Relaxed point defects in AlOF (Pnma)

Each is one defect in a periodic cell, named by the atoms that it adds and removes. Nearby atoms may have rearranged, and its site needn't be the most stable one. Unless it was free, the lattice is the bulk crystal's, which may come from another functional.

One interstitial H atom (Al24F24HO24, charge +1), relaxed in r2SCAN:
73
Lattice="0 0 9.4517 0 8.6048 4.7259 -8.9178 0 4.7259" pbc="T T T"
O -2.414 0.718 3.12
F -0.19 2.092 3.799
F -0.255 4.992 3.836
Al -1.423 0.718 4.594
Al -1.443 3.612 4.631
Al -1.434 6.461 4.635
O -2.028 2.151 5.483
O -2.075 5.03 5.506
O -2.077 7.892 5.492
F -8.692 0.717 5.632
F -4.191 0.717 6.094
F -4.214 3.566 6.187
F -4.22 6.46 6.191
O -6.547 2.149 6.322
O -6.53 5.021 6.309
Al -5.788 0.717 7.037
Al -3.011 2.164 6.974
Al -3.052 5.025 7.001
Al -3.049 7.886 6.985
Al -5.895 3.589 7.183
Al -5.876 6.453 7.18
O -2.406 0.718 7.84
O -2.403 3.592 7.862
O -2.407 6.461 7.864
F -4.708 2.099 7.961
F -4.725 5.012 7.991
F -4.716 7.91 7.998
F -0.267 2.152 8.537
F -0.191 7.948 8.525
F -0.255 5.048 8.562
O -6.866 3.578 8.69
O -6.866 6.47 8.666
O -6.672 0.717 8.776
H -5.859 0.717 9.331
Al -1.435 0.718 9.347
Al -1.433 3.579 9.361
Al -1.443 6.429 9.356
Al -7.493 5.042 9.531
Al -7.539 7.886 9.547
Al -7.58 2.223 9.622
O -2.077 2.147 10.218
O -2.074 5.01 10.232
O -2.028 7.89 10.208
F -8.608 0.717 10.35
F -8.673 6.458 10.348
F -8.685 3.556 10.377
F -4.236 0.718 10.876
F -4.22 3.58 10.917
F -4.214 6.473 10.911
O -6.504 2.134 11.039
O -6.531 5.018 11.035
O -6.547 7.891 11.048
Al -3.048 2.155 11.712
Al -3.052 5.016 11.726
Al -3.012 7.877 11.7
Al -5.876 3.586 11.906
Al -5.895 6.449 11.909
Al -5.868 0.717 11.973
O -2.407 3.58 12.591
O -2.403 6.448 12.587
F -4.716 2.13 12.725
F -4.725 5.028 12.717
F -4.708 7.939 12.686
F -0.267 7.889 13.263
O -6.878 0.717 13.427
O -6.866 3.57 13.392
O -6.866 6.462 13.416
Al -7.54 2.153 14.273
Al -7.493 4.998 14.257
Al -7.58 7.817 14.347
F -8.673 3.581 15.073
F -8.685 6.483 15.103
O -6.504 7.906 15.764

One interstitial H atom (Al24F24HO24, charge -1), loosely relaxed in r2SCAN:
73
Lattice="0 0 9.4517 0 8.6048 4.7259 -8.9178 0 4.7259" pbc="T T T"
O -2.442 0.692 3.13
F -0.326 2.149 3.811
F -0.286 5.008 3.81
Al -1.486 0.706 4.648
Al -1.487 3.594 4.648
Al -1.428 6.462 4.612
Al -6.159 2.15 4.795
H -4.641 2.146 4.908
O -2.125 2.15 5.517
O -2.094 5.032 5.497
O -2.058 7.89 5.465
F -8.7 0.527 5.634
F -4.231 6.395 6.187
F -4.225 0.585 6.346
F -4.226 3.714 6.344
O -6.531 5.002 6.364
O -6.508 2.149 6.505
Al -3.07 7.87 6.928
Al -3.047 5.025 7.016
Al -3.015 2.149 7.078
Al -5.903 6.449 7.229
Al -5.882 0.672 7.327
Al -5.883 3.626 7.326
O -2.413 6.469 7.845
O -2.39 0.689 7.889
O -2.391 3.608 7.89
F -4.714 7.836 7.959
F -4.666 2.149 8.097
F -4.779 5.08 8.12
F -0.376 2.15 8.53
F -0.239 5.055 8.483
F -0.287 7.896 8.537
O -6.908 6.504 8.707
O -6.925 0.69 8.752
O -6.924 3.609 8.752
Al -1.314 0.744 9.346
Al -1.314 3.557 9.345
Al -1.43 6.44 9.337
Al -7.616 2.149 9.55
Al -7.581 5.082 9.561
Al -7.503 7.993 9.567
O -2.057 2.15 10.234
O -2.059 5.013 10.192
O -2.093 7.872 10.222
F -8.758 0.732 10.372
F -8.758 3.566 10.371
F -8.725 6.409 10.366
F -4.26 0.507 10.772
F -4.26 3.794 10.772
F -4.231 6.51 10.911
O -6.582 2.15 10.986
O -6.584 5.068 11.035
O -6.531 7.902 11.09
Al -5.882 0.678 11.75
Al -2.935 2.149 11.72
Al -3.071 5.035 11.655
Al -3.046 7.878 11.741
Al -5.882 3.621 11.751
Al -5.903 6.455 11.955
F -4.66 2.151 12.303
O -2.443 3.607 12.581
O -2.412 6.436 12.572
F -4.715 5.07 12.686
F -4.78 7.824 12.846
F -0.239 7.848 13.209
O -6.682 0.709 13.371
O -6.682 3.591 13.371
O -6.909 6.4 13.433
Al -7.504 4.911 14.294
Al -7.582 7.821 14.287
F -8.7 3.772 15.086
F -8.727 6.496 15.092
O -6.583 7.836 15.76

One interstitial H atom (Al48F48HO48, atomic moments summing to 0.6 μB), relaxed in r2SCAN:
145
Lattice="8.9178 -8.6048 0 -8.9178 -8.6048 0 0 -8.6048 -9.4517" pbc="T T T"
Al 1.434 -23.663 -9.372
Al 1.425 -20.798 -9.376
Al -7.492 -17.923 -9.376
Al 1.416 -17.928 -9.374
Al 1.412 -15.058 -9.374
Al 1.416 -12.188 -9.374
H -4.95 -15.057 -9.187
F 0.271 -22.218 -8.554
O -2.04 -20.796 -8.64
O -2.044 -17.927 -8.636
O 6.878 -17.927 -8.64
F -8.647 -16.502 -8.554
O -2.063 -15.059 -8.639
O 6.884 -15.059 -8.638
O -2.044 -12.19 -8.636
F 0.264 -19.36 -8.548
F 0.256 -16.489 -8.547
F 0.256 -13.627 -8.547
F 0.264 -10.756 -8.548
F -4.195 -19.367 -7.978
F 4.723 -19.356 -7.978
F 4.725 -16.491 -7.987
F 4.724 -13.626 -7.987
O 2.416 -20.794 -7.885
O -6.502 -17.927 -7.885
O 2.415 -17.926 -7.892
F -4.186 -16.555 -7.932
O 2.414 -15.058 -7.894
F -4.186 -13.563 -7.931
O 2.415 -12.191 -7.892
O -6.558 -15.058 -7.831
Al 5.878 -17.926 -7.159
Al 5.881 -15.059 -7.16
Al 5.878 -12.192 -7.159
Al -3.039 -17.934 -7.145
Al -3.024 -15.059 -7.132
Al -3.039 -12.184 -7.145
Al 3.041 -19.356 -7.008
Al -5.882 -16.503 -6.989
Al 3.042 -16.491 -7.016
Al -5.882 -13.613 -6.989
Al 3.042 -13.625 -7.016
Al 3.041 -10.76 -7.008
O -2.411 -19.367 -6.273
O -2.407 -16.498 -6.265
O 6.507 -16.492 -6.281
O -2.407 -13.62 -6.265
O 6.507 -13.625 -6.281
O -2.411 -10.75 -6.273
F -4.728 -17.954 -6.154
F 4.196 -17.919 -6.184
F -4.714 -15.059 -6.192
F 4.197 -15.058 -6.187
F -4.727 -12.162 -6.154
F 4.196 -12.197 -6.184
F -0.256 -20.797 -5.623
F -0.264 -17.929 -5.62
F -0.266 -15.059 -5.619
F -0.264 -12.188 -5.62
F -0.256 -9.321 -5.623
F -0.252 -6.454 -5.624
O 2.039 -19.359 -5.528
O 2.041 -16.494 -5.534
O -6.865 -13.619 -5.505
O 2.041 -13.623 -5.534
O 2.039 -10.757 -5.528
O 2.052 -7.892 -5.505
Al -1.414 -19.36 -4.791
Al -1.416 -16.494 -4.781
Al -1.416 -13.623 -4.781
Al 7.509 -13.619 -4.803
Al -1.414 -10.758 -4.791
Al -1.409 -7.894 -4.803
Al 1.415 -17.927 -4.654
Al 1.412 -15.058 -4.663
Al 1.415 -12.19 -4.654
Al -7.499 -12.185 -4.639
Al 1.419 -9.326 -4.639
Al 1.42 -6.453 -4.639
O -2.043 -17.929 -3.908
O -2.042 -15.059 -3.906
O -2.043 -12.189 -3.908
O 6.886 -12.189 -3.917
O -2.032 -9.324 -3.917
O -2.036 -6.454 -3.933
F 0.264 -19.361 -3.818
F 0.263 -16.494 -3.822
F 0.263 -13.622 -3.822
F 0.264 -10.755 -3.818
F 0.262 -7.886 -3.817
F 0.262 -5.021 -3.817
F -4.195 -13.626 -3.252
F 4.729 -13.573 -3.303
F -4.196 -10.764 -3.258
F 4.721 -10.749 -3.258
F -4.189 -7.94 -3.304
F 4.723 -7.887 -3.252
O 2.404 -15.058 -3.185
O -6.503 -12.19 -3.158
O 2.408 -12.181 -3.17
O -6.51 -9.33 -3.171
O 2.415 -9.322 -3.158
O 2.416 -6.453 -3.157
Al -3.013 -6.454 -2.455
Al -3.04 -15.059 -2.422
Al -3.04 -12.19 -2.425
Al 5.874 -12.188 -2.444
Al -3.044 -9.324 -2.444
Al 5.878 -9.322 -2.425
Al 3.04 -13.618 -2.317
Al -5.876 -10.756 -2.283
Al 3.042 -10.755 -2.283
Al -5.878 -7.893 -2.318
Al 3.041 -7.888 -2.28
Al 3.041 -5.019 -2.28
O -2.418 -7.889 -1.56
F -4.698 -6.453 -1.609
O -2.418 -5.019 -1.56
O -2.411 -13.624 -1.547
F -4.721 -12.191 -1.452
F 4.194 -12.194 -1.466
O -2.417 -10.753 -1.55
O 6.501 -10.76 -1.55
F -4.724 -9.317 -1.466
F 4.197 -9.32 -1.452
O 6.506 -7.888 -1.547
F 4.197 -6.453 -1.451
F -0.252 -15.058 -0.893
F -0.259 -12.189 -0.898
F -0.266 -9.322 -0.895
F 8.659 -9.324 -0.898
F -0.274 -6.454 -0.894
F -0.266 -3.586 -0.895
O 2.063 -13.628 -0.808
O -6.871 -10.754 -0.799
O 2.047 -10.757 -0.799
O -6.855 -7.883 -0.808
O 2.039 -7.887 -0.8
O 2.039 -5.019 -0.8
Al -1.411 -13.624 -0.066
Al -1.418 -10.755 -0.067
Al -1.428 -7.89 -0.068
Al 7.507 -7.889 -0.066
Al -1.428 -5.018 -0.068
Al -1.418 -2.153 -0.067
